Relaxed surfaces of TaC2V2In2 (P-3m1)

Miller indices refer to the conventional cell with roughly a = 3.1 Å, c = 11.9 Å. A slab's termination, or an adsorbate's site, needn't be the most stable one. Unless it was free, the lattice is the bulk crystal's, which may come from another functional.

A (01-12) slab (10 C, 10 In, 5 Ta and 10 V atoms), relaxed in PBEsol:
35
Lattice="3.0703 0 0 0 13.126 0 0 0 25.9851" pbc="T T F"
In 0 6.86 7.434
V 1.535 9.284 7.815
C 0 10.508 7.838
In 0 4.009 8.218
Ta 1.535 12.011 8.301
C 0 0.488 8.399
V 1.535 1.673 8.846
V 0 10.256 9.966
In 1.535 7.797 10.106
C 1.535 11.532 10.362
Ta 0 13.102 10.642
C 1.535 1.557 10.826
In 1.535 5.12 10.863
V 0 2.818 11.21
V 1.535 11.354 12.362
In 0 8.975 12.546
C 0 12.602 12.78
Ta 1.535 1.077 12.993
C 0 2.678 13.205
In 0 6.305 13.439
V 1.535 3.927 13.623
V 0 12.463 14.775
In 1.535 10.161 15.122
C 1.535 0.598 15.159
Ta 0 2.179 15.343
C 1.535 3.748 15.624
In 1.535 7.483 15.879
V 0 5.025 16.019
V 1.535 0.481 17.139
C 0 1.666 17.587
Ta 1.535 3.27 17.684
In 0 11.271 17.767
C 0 4.773 18.147
V 1.535 5.997 18.17
In 0 8.421 18.551

A (0001) slab (2 C, 2 In, 1 Ta and 2 V atoms), relaxed in PBEsol:
7
Lattice="3.0703 0 0 -1.5351 2.6589 0 0 0 24.0774" pbc="T T F"
In 0 0 7.373
V 0 1.773 9.713
C 1.535 0.886 10.694
Ta 0 0 12.039
C 0 1.773 13.383
V 1.535 0.886 14.365
In 0 0 16.704

A (01-13) slab (10 C, 10 In, 5 Ta and 10 V atoms), relaxed in PBEsol:
35
Lattice="3.0703 0 0 -1.5351 14.4098 0 0 0 24.409" pbc="T T F"
In 0 3.542 7.184
C 1.535 11.367 7.749
C 0 0.091 7.793
In 1.535 7.753 7.919
V 0 10.16 7.922
V 1.535 1.336 8.036
Ta 0 12.919 7.967
In 1.535 5.212 9.315
V 1.535 11.478 9.891
C 1.535 1.579 9.993
V 0 2.898 10.145
C 0 12.801 10.087
Ta 1.535 14.392 10.088
In 0 9.099 10.438
In 0 6.662 11.747
C 0 3.085 12.133
V 0 12.971 12.09
Ta 1.535 1.472 12.205
V 1.535 4.383 12.319
C 1.535 14.269 12.276
In 1.535 10.692 12.662
In 1.535 8.255 13.971
V 0 0.046 14.264
Ta 0 2.961 14.321
C 1.535 4.553 14.322
C 1.535 1.365 14.416
V 0 5.876 14.518
In 0 12.142 15.094
V 1.535 1.608 16.373
Ta 1.535 4.435 16.442
V 1.535 7.194 16.487
In 0 9.601 16.49
C 0 2.852 16.616
C 0 5.986 16.661
In 1.535 13.812 17.225

A (01-19) slab (18 C, 18 In, 9 Ta and 18 V atoms), relaxed in PBEsol with the first 37 atoms held:
63
Lattice="3.0703 0 0 -1.5351 26.7708 0 0 0 30.2552" pbc="T T F"
C 0 3.773 11.936
In 0 11.564 12.218
C 0 25.374 12.359
Ta 1.535 2.377 12.744
V 0 7.378 12.656
V 1.535 24.146 12.831
C 1.535 6.15 13.128
In 1.535 19.96 13.27
In 1.535 13.941 13.41
C 0 0.98 13.551
V 1.535 9.755 13.848
Ta 0 4.754 13.936
V 0 26.523 14.023
C 0 8.527 14.32
In 0 22.337 14.462
In 0 16.318 14.602
C 1.535 3.357 14.743
V 0 12.132 15.04
Ta 1.535 7.13 15.128
V 0 2.129 15.215
C 1.535 10.904 15.512
In 1.535 24.714 15.654
In 1.535 18.695 15.793
C 0 5.734 15.935
V 1.535 14.509 16.232
Ta 0 9.507 16.32
V 1.535 4.506 16.407
C 0 13.28 16.704
In 1.535 0.32 16.846
In 0 21.071 16.985
C 1.535 8.111 17.127
V 0 16.885 17.424
Ta 1.535 11.884 17.511
V 0 6.883 17.599
C 1.535 15.657 17.896
In 0 2.697 18.038
C 0 10.488 18.319
In 0 1.734 7.29
In 1.535 4.22 8.492
V 1.535 0.26 9.158
C 1.535 25.796 9.539
In 0 6.716 9.725
V 0 2.651 10.288
Ta 0 24.474 10.446
C 1.535 1.392 10.768
In 1.535 9.173 10.943
C 1.535 22.997 11.031
V 1.535 5.007 11.462
Ta 0 0.023 11.6
V 0 22.04 11.82
V 1.535 18.991 18.435
Ta 0 14.238 18.655
V 1.535 9.254 18.793
C 0 18.035 19.224
In 1.535 5.088 19.312
C 1.535 12.869 19.487
Ta 1.535 16.557 19.81
V 0 11.61 19.968
In 0 7.545 20.53
C 0 15.235 20.717
V 1.535 14.001 21.097
In 1.535 10.041 21.763
In 0 12.527 22.965

A (01-11) slab (8 C, 8 In, 4 Ta and 8 V atoms), relaxed in PBEsol with the first 10 atoms held:
28
Lattice="3.0703 0 0 -1.5351 12.2916 0 0 0 25.52" pbc="T T F"
C 1.535 11.359 10.701
Ta 1.535 0.575 11.275
C 0 2.083 11.849
In 0 8.387 12.267
V 1.535 3.224 12.504
V 1.535 10.793 12.642
In 0 5.63 12.878
C 0 11.935 13.297
Ta 0 1.15 13.871
C 1.535 2.658 14.445
V 1.535 9.773 7.888
C 0 10.962 7.993
Ta 0 0.017 8.8
C 1.535 1.556 9.223
In 1.535 7.663 9.535
V 0 2.585 9.927
In 1.535 4.913 10.011
V 0 10.19 10.004
In 1.535 9.07 14.962
V 0 3.824 15.097
V 0 11.442 15.268
In 1.535 6.304 15.518
C 0 0.215 15.947
Ta 1.535 1.749 16.363
C 0 3.127 17.12
V 1.535 4.31 17.415
In 0 9.475 17.681
In 0 6.514 18.362

A (10-13) slab (10 C, 10 In, 5 Ta and 10 V atoms), relaxed in PBEsol:
35
Lattice="3.0703 0 0 1.5351 14.4098 0 0 0 29.2786" pbc="T T F"
In 1.535 4.704 7.294
V 1.535 7.356 7.978
C 3.07 8.174 8.88
In 3.07 3.42 9.699
V 3.07 6.226 9.726
Ta 1.535 8.553 10.422
C 1.535 6.548 11.046
C 3.07 9.257 11.841
In 1.535 1.868 11.883
V 1.535 4.735 11.857
Ta 3.07 7.091 12.545
In 1.535 12.271 12.764
C 3.07 4.987 13.146
V 1.535 9.474 13.083
V 3.07 3.174 13.975
C 1.535 7.698 14.017
In 3.07 0.326 14.181
Ta 1.535 5.578 14.639
In 3.07 10.831 15.098
C 1.535 3.459 15.261
V 3.07 7.983 15.303
C 3.07 6.17 16.132
V 1.535 1.683 16.196
In 3.07 13.296 16.514
Ta 3.07 4.066 16.734
C 3.07 1.899 17.438
V 1.535 6.422 17.421
In 1.535 9.289 17.395
C 1.535 4.609 18.232
Ta 1.535 2.604 18.857
V 3.07 4.931 19.552
In 3.07 7.737 19.58
C 3.07 2.982 20.399
V 1.535 3.801 21.301
In 1.535 6.453 21.985

A (10-12) slab (10 C, 10 In, 5 Ta and 10 V atoms), relaxed in PBEsol:
35
Lattice="3.0703 0 0 0 13.126 0 0 0 29.7449" pbc="T T F"
In 1.535 5.878 7.71
V 1.535 8.599 8.005
C 0 9.531 8.783
V 0 7.725 9.899
In 0 4.965 10.254
Ta 1.535 10.106 10.267
C 1.535 8.196 11.165
C 0 10.988 11.57
In 1.535 0.924 12
V 1.535 6.503 12.223
Ta 0 8.939 12.574
In 1.535 3.697 12.679
V 1.535 11.368 12.769
C 0 6.945 13.468
C 1.535 9.747 13.952
V 0 5.286 14.561
In 0 12.956 14.556
Ta 1.535 7.74 14.872
In 0 2.524 15.189
V 0 10.194 15.184
C 1.535 5.732 15.793
C 0 8.534 16.277
V 1.535 4.112 16.976
In 1.535 11.782 17.066
Ta 0 6.54 17.171
V 1.535 8.977 17.522
In 1.535 1.43 17.745
C 0 4.492 18.175
C 1.535 7.284 18.58
Ta 1.535 5.373 19.478
In 0 10.515 19.49
V 0 7.755 19.846
C 0 5.949 20.961
V 1.535 6.881 21.74
In 1.535 9.602 22.034

A (10-12) slab (16 C, 16 In, 8 Ta and 16 V atoms), relaxed in PBEsol:
56
Lattice="3.0703 0 0 0 13.126 0 0 0 37.0377" pbc="T T F"
In 1.535 5.51 7.86
V 1.535 8.242 8.004
C 0 9.216 8.73
V 0 7.477 9.943
Ta 1.535 9.871 10.177
In 0 4.719 10.44
C 1.535 8.003 11.183
In 1.535 0.926 11.433
C 0 10.824 11.432
V 1.535 6.368 12.34
Ta 0 8.828 12.543
V 1.535 11.287 12.594
In 1.535 3.542 12.887
C 0 6.881 13.554
C 1.535 9.716 13.865
In 0 13.092 14.129
V 0 5.272 14.743
Ta 1.535 7.756 14.915
V 0 10.242 15.062
In 0 2.475 15.395
C 1.535 5.796 15.951
C 0 8.63 16.266
In 1.535 11.991 16.669
V 1.535 4.188 17.144
Ta 0 6.668 17.315
V 1.535 9.148 17.471
In 1.535 1.383 17.889
C 0 4.704 18.359
C 1.535 7.544 18.679
In 0 10.866 19.148
V 0 3.1 19.567
Ta 1.535 5.58 19.722
V 0 8.06 19.894
In 0 0.257 20.368
C 1.535 3.618 20.772
C 0 6.452 21.087
In 1.535 9.773 21.643
V 1.535 2.006 21.976
Ta 0 4.492 22.123
V 1.535 6.976 22.295
In 1.535 12.282 22.909
C 0 2.532 23.172
C 1.535 5.367 23.484
In 0 8.706 24.151
V 0 0.961 24.444
Ta 1.535 3.42 24.495
V 0 5.88 24.698
C 1.535 1.424 25.606
In 0 11.322 25.605
C 0 4.245 25.855
In 1.535 7.529 26.598
Ta 0 2.377 26.86
V 1.535 4.771 27.095
C 1.535 3.032 28.308
V 0 4.006 29.033
In 0 6.738 29.178
